Relaxed crystal structures

NiW2O7 (P2/c), relaxed in r2SCAN+U+rVV10:
{"group": "P2/c", "cell": {"a": 4.6, "b": 20.004, "c": 4.886, "beta": 90}, "sites": [["Ni", "2e", 0, 0.314, 0.75], ["Ni", "2e", 0, 0.4034, 0.25], ["W", "2e", 0, 0.0947, 0.25], ["W", "2f", 0.5, 0.1669, 0.75], ["W", "2f", 0.5, 0.2678, 0.25], ["W", "2f", 0.5, 0.449, 0.75], ["O", "4g", 0.2379, 0.0432, 0.0882], ["O", "4g", 0.2413, 0.1156, 0.5729], ["O", "4g", 0.2742, 0.1864, 0.068], ["O", "4g", 0.2835, 0.2484, 0.5723], ["O", "4g", 0.2416, 0.324, 0.0977], ["O", "4g", 0.2418, 0.3929, 0.596], ["O", "4g", 0.2798, 0.4696, 0.0688]]}

NiMo2O7 (P2/c), relaxed in r2SCAN+U+rVV10:
{"group": "P2/c", "cell": {"a": 4.591, "b": 20.021, "c": 4.848, "beta": 89.3}, "sites": [["Ni", "2e", 0, 0.3132, 0.75], ["Ni", "2e", 0, 0.4041, 0.25], ["Mo", "2e", 0, 0.0948, 0.25], ["Mo", "2f", 0.5, 0.1655, 0.75], ["Mo", "2f", 0.5, 0.2693, 0.25], ["Mo", "2f", 0.5, 0.4473, 0.75], ["O", "4g", 0.2376, 0.0437, 0.0898], ["O", "4g", 0.242, 0.1147, 0.576], ["O", "4g", 0.2742, 0.1862, 0.0663], ["O", "4g", 0.2818, 0.2482, 0.57], ["O", "4g", 0.2418, 0.3241, 0.0957], ["O", "4g", 0.242, 0.3927, 0.5941], ["O", "4g", 0.2787, 0.4696, 0.0666]]}

NiMo2O7 (P-1), relaxed in r2SCAN+U+rVV10:
{"group": "P-1", "cell": {"a": 4.593, "b": 20.022, "c": 4.852, "alpha": 89.68, "beta": 89.45, "gamma": 89.23}, "sites": [["Ni", "2i", 0.0106, 0.3135, 0.7549], ["Ni", "2i", 0.0079, 0.4041, 0.2525], ["Mo", "2i", 0.9854, 0.0948, 0.2469], ["Mo", "2i", 0.4804, 0.1658, 0.7479], ["Mo", "2i", 0.5209, 0.2692, 0.2506], ["Mo", "2i", 0.5047, 0.4474, 0.7513], ["O", "2i", 0.2325, 0.0451, 0.0881], ["O", "2i", 0.7573, 0.0423, 0.4067], ["O", "2i", 0.2336, 0.1145, 0.5716], ["O", "2i", 0.7504, 0.1153, 0.9188], ["O", "2i", 0.2688, 0.1871, 0.0594], ["O", "2i", 0.7204, 0.1852, 0.4259], ["O", "2i", 0.2878, 0.2488, 0.5715], ["O", "2i", 0.7243, 0.2483, 0.9313], ["O", "2i", 0.2505, 0.3237, 0.1004], ["O", "2i", 0.7672, 0.3246, 0.4087], ["O", "2i", 0.2485, 0.3929, 0.5977], ["O", "2i", 0.7648, 0.3927, 0.9094], ["O", "2i", 0.2813, 0.4696, 0.0675], ["O", "2i", 0.7235, 0.4696, 0.4348]]}

Ni5Mo9O32 (P2), relaxed in r2SCAN+U+rVV10:
{"group": "P2", "cell": {"a": 4.591, "b": 22.866, "c": 4.859, "beta": 89.63}, "sites": [["Ni", "1a", 0, 0.2268, 0], ["Ni", "1b", 0, 0.3964, 0.5], ["Ni", "1a", 0, 0.4764, 0], ["Ni", "1b", 0, 0.644, 0.5], ["Ni", "1a", 0, 0.7236, 0], ["Mo", "1c", 0.5, 0.0788, 0], ["Mo", "1b", 0, 0.1408, 0.5], ["Mo", "1d", 0.5, 0.2669, 0.5], ["Mo", "1c", 0.5, 0.3587, 0], ["Mo", "1d", 0.5, 0.5141, 0.5], ["Mo", "1c", 0.5, 0.6061, 0], ["Mo", "1d", 0.5, 0.7621, 0.5], ["Mo", "1c", 0.5, 0.8525, 0], ["Mo", "1b", 0, 0.9149, 0.5], ["O", "2e", 0.2625, 0.034, 0.8451], ["O", "2e", 0.2625, 0.0968, 0.3274], ["O", "2e", 0.2185, 0.16, 0.8048], ["O", "2e", 0.2415, 0.2187, 0.3423], ["O", "2e", 0.2794, 0.2863, 0.8131], ["O", "2e", 0.2779, 0.3392, 0.3151], ["O", "2e", 0.2421, 0.4066, 0.8439], ["O", "2e", 0.2418, 0.4662, 0.3439], ["O", "2e", 0.2788, 0.5335, 0.8154], ["O", "2e", 0.2788, 0.5868, 0.3155], ["O", "2e", 0.2417, 0.654, 0.8441], ["O", "2e", 0.2415, 0.714, 0.3458], ["O", "2e", 0.2819, 0.7802, 0.8192], ["O", "2e", 0.2747, 0.8348, 0.3155], ["O", "2e", 0.2419, 0.8972, 0.8262], ["O", "2e", 0.2378, 0.9596, 0.3418]]}

Ni3Mo4O15 (P-1), relaxed in r2SCAN+U+rVV10:
{"group": "P-1", "cell": {"a": 4.616, "b": 21.637, "c": 4.912, "alpha": 95, "beta": 90.5, "gamma": 88.03}, "sites": [["Ni", "2i", 0.4912, 0.1998, 0.1078], ["Ni", "2i", 0.4938, 0.2797, 0.6385], ["Ni", "2i", 0.5032, 0.4584, 0.2343], ["Mo", "2i", 0.918, 0.0671, 0.0211], ["Mo", "2i", 0.0319, 0.1538, 0.5706], ["Mo", "2i", -0.0288, 0.3218, 0.1626], ["Mo", "2i", 0.0234, 0.4174, 0.7103], ["O", "2i", 0.7654, -0.0025, 0.8741], ["O", "2i", 0.7815, 0.0794, 0.3544], ["O", "2i", 0.1885, 0.0844, 0.7402], ["O", "2i", 0.7369, 0.1364, 0.8895], ["O", "2i", 0.2193, 0.1382, 0.2496], ["O", "2i", 0.7353, 0.2043, 0.4565], ["O", "2i", 0.246, 0.2086, 0.7638], ["O", "2i", 0.7355, 0.2696, 0.9809], ["O", "2i", 0.2542, 0.2724, 0.2925], ["O", "2i", 0.773, 0.3404, 0.4829], ["O", "2i", 0.2121, 0.3406, 0.8531], ["O", "2i", 0.7826, 0.3984, 0.0206], ["O", "2i", 0.2217, 0.3986, 0.3903], ["O", "2i", 0.7409, 0.4671, 0.5826], ["O", "2i", 0.2593, 0.4693, 0.8928]]}

NiCr2O7 (R-3), relaxed in r2SCAN+U+rVV10:
{"group": "R-3", "cell": {"a": 5.011, "c": 20.641}, "sites": [["Ni", "3a", 0, 0, 0], ["Cr", "6c", 0, 0, 0.416], ["O", "3b", 0, 0, 0.5], ["O", "18f", 0.0132, 0.3824, 0.2766]]}

Ni3Mo4O15 (Cc), relaxed in r2SCAN+U+rVV10:
{"group": "Cc", "cell": {"a": 4.63, "b": 41.886, "c": 4.845, "beta": 90.99}, "sites": [["Ni", "4a", 0.005, 0.8439, 0.752], ["Ni", "4a", 0.0091, 0.8868, 0.2521], ["Ni", "4a", -0.0269, 0.9782, 0.7355], ["Mo", "4a", 0.4057, 0.7729, 0.7029], ["Mo", "4a", 0.5239, 0.8222, 0.2365], ["Mo", "4a", 0.5141, 0.9077, 0.747], ["Mo", "4a", 0.4661, 0.9575, 0.2401], ["O", "4a", 0.1947, 0.7496, 0.4681], ["O", "4a", 0.2345, 0.7841, 0.0106], ["O", "4a", 0.6819, 0.7843, 0.4347], ["O", "4a", 0.2543, 0.8124, 0.5558], ["O", "4a", 0.7098, 0.8135, 0.9255], ["O", "4a", 0.2418, 0.8482, 0.1013], ["O", "4a", 0.756, 0.8496, 0.4076], ["O", "4a", 0.2436, 0.8818, 0.5993], ["O", "4a", 0.7629, 0.8812, 0.9096], ["O", "4a", 0.2787, 0.9178, 0.0637], ["O", "4a", 0.7168, 0.9179, 0.4348], ["O", "4a", 0.2635, 0.9473, 0.5529], ["O", "4a", 0.7018, 0.9474, 0.9241], ["O", "4a", 0.2183, 0.9842, 0.0783], ["O", "4a", 0.7366, 0.9833, 0.3895]]}

NiMo2O7 (P2/c), relaxed in r2SCAN+U+rVV10:
{"group": "P2/c", "cell": {"a": 4.497, "b": 20.582, "c": 4.772, "beta": 89.61}, "sites": [["Ni", "2e", 0, 0.3203, 0.75], ["Ni", "2e", 0, 0.4028, 0.25], ["Mo", "2f", 0.5, 0.0935, 0.25], ["Mo", "2e", 0, 0.1735, 0.75], ["Mo", "2f", 0.5, 0.2653, 0.25], ["Mo", "2f", 0.5, 0.4489, 0.75], ["O", "4g", 0.2682, 0.0441, 0.0767], ["O", "4g", 0.234, 0.1188, 0.5618], ["O", "4g", 0.2685, 0.1872, 0.0553], ["O", "4g", 0.2378, 0.2502, 0.5607], ["O", "4g", 0.2565, 0.3234, 0.0901], ["O", "4g", 0.242, 0.3948, 0.5901], ["O", "4g", 0.2739, 0.47, 0.0689]]}

NiMoO4 (P2/c), relaxed in r2SCAN+U+rVV10:
{"group": "P2/c", "cell": {"a": 4.584, "b": 5.666, "c": 4.858, "beta": 90.85}, "sites": [["Ni", "2e", 0, 0.1609, 0.25], ["Mo", "2f", 0.5, 0.6863, 0.25], ["O", "4g", 0.2423, 0.121, 0.9063], ["O", "4g", 0.2786, 0.3928, 0.4335]]}

NiMoO4 (P-1), relaxed in r2SCAN+U+rVV10:
{"group": "P-1", "cell": {"a": 6.478, "b": 7.545, "c": 6.649, "alpha": 90.48, "beta": 106.61, "gamma": 71.88}, "sites": [["Ni", "2i", 0.2068, 0.9492, 0.6902], ["Ni", "2i", 0.4063, 0.3994, 0.3144], ["Mo", "2i", 0.3771, 0.9102, 0.2738], ["Mo", "2i", 0.2014, 0.4567, 0.7319], ["O", "2i", 0.27, 0.9309, 0.0042], ["O", "2i", 0.5372, 0.8785, 0.6626], ["O", "2i", 0.1312, 0.9652, 0.3654], ["O", "2i", 0.7215, 0.807, 0.303], ["O", "2i", 0.273, 0.4359, 1.0036], ["O", "2i", 0.522, 0.3574, 0.6518], ["O", "2i", 0.1013, 0.4736, 0.3577], ["O", "2i", 0.7353, 0.3297, 0.3093]]}

NiMo2O7 (P-1), relaxed in HSE06:
{"group": "P-1", "cell": {"a": 4.648, "b": 20.953, "c": 4.865, "alpha": 89.84, "beta": 90.81, "gamma": 88.9}, "sites": [["Ni", "2i", 0.0447, 0.3222, 0.7669], ["Ni", "2i", 0.0395, 0.408, 0.2653], ["Mo", "2i", 0.9673, 0.1106, 0.2457], ["Mo", "2i", 0.4656, 0.1813, 0.7456], ["Mo", "2i", 0.559, 0.2788, 0.257], ["Mo", "2i", 0.5439, 0.4502, 0.7577], ["O", "2i", 0.2116, 0.0648, 0.0895], ["O", "2i", 0.759, 0.0587, 0.3997], ["O", "2i", 0.2293, 0.1319, 0.5656], ["O", "2i", 0.7408, 0.1331, 0.9168], ["O", "2i", 0.2769, 0.2017, 0.0473], ["O", "2i", 0.7181, 0.1974, 0.4234], ["O", "2i", 0.3132, 0.261, 0.577], ["O", "2i", 0.7423, 0.2604, 0.9446], ["O", "2i", 0.2797, 0.3302, 0.1168], ["O", "2i", 0.7947, 0.3315, 0.4198], ["O", "2i", 0.2728, 0.3999, 0.6151], ["O", "2i", 0.7889, 0.3973, 0.921], ["O", "2i", 0.2992, 0.4701, 0.0747], ["O", "2i", 0.7318, 0.4696, 0.448]]}
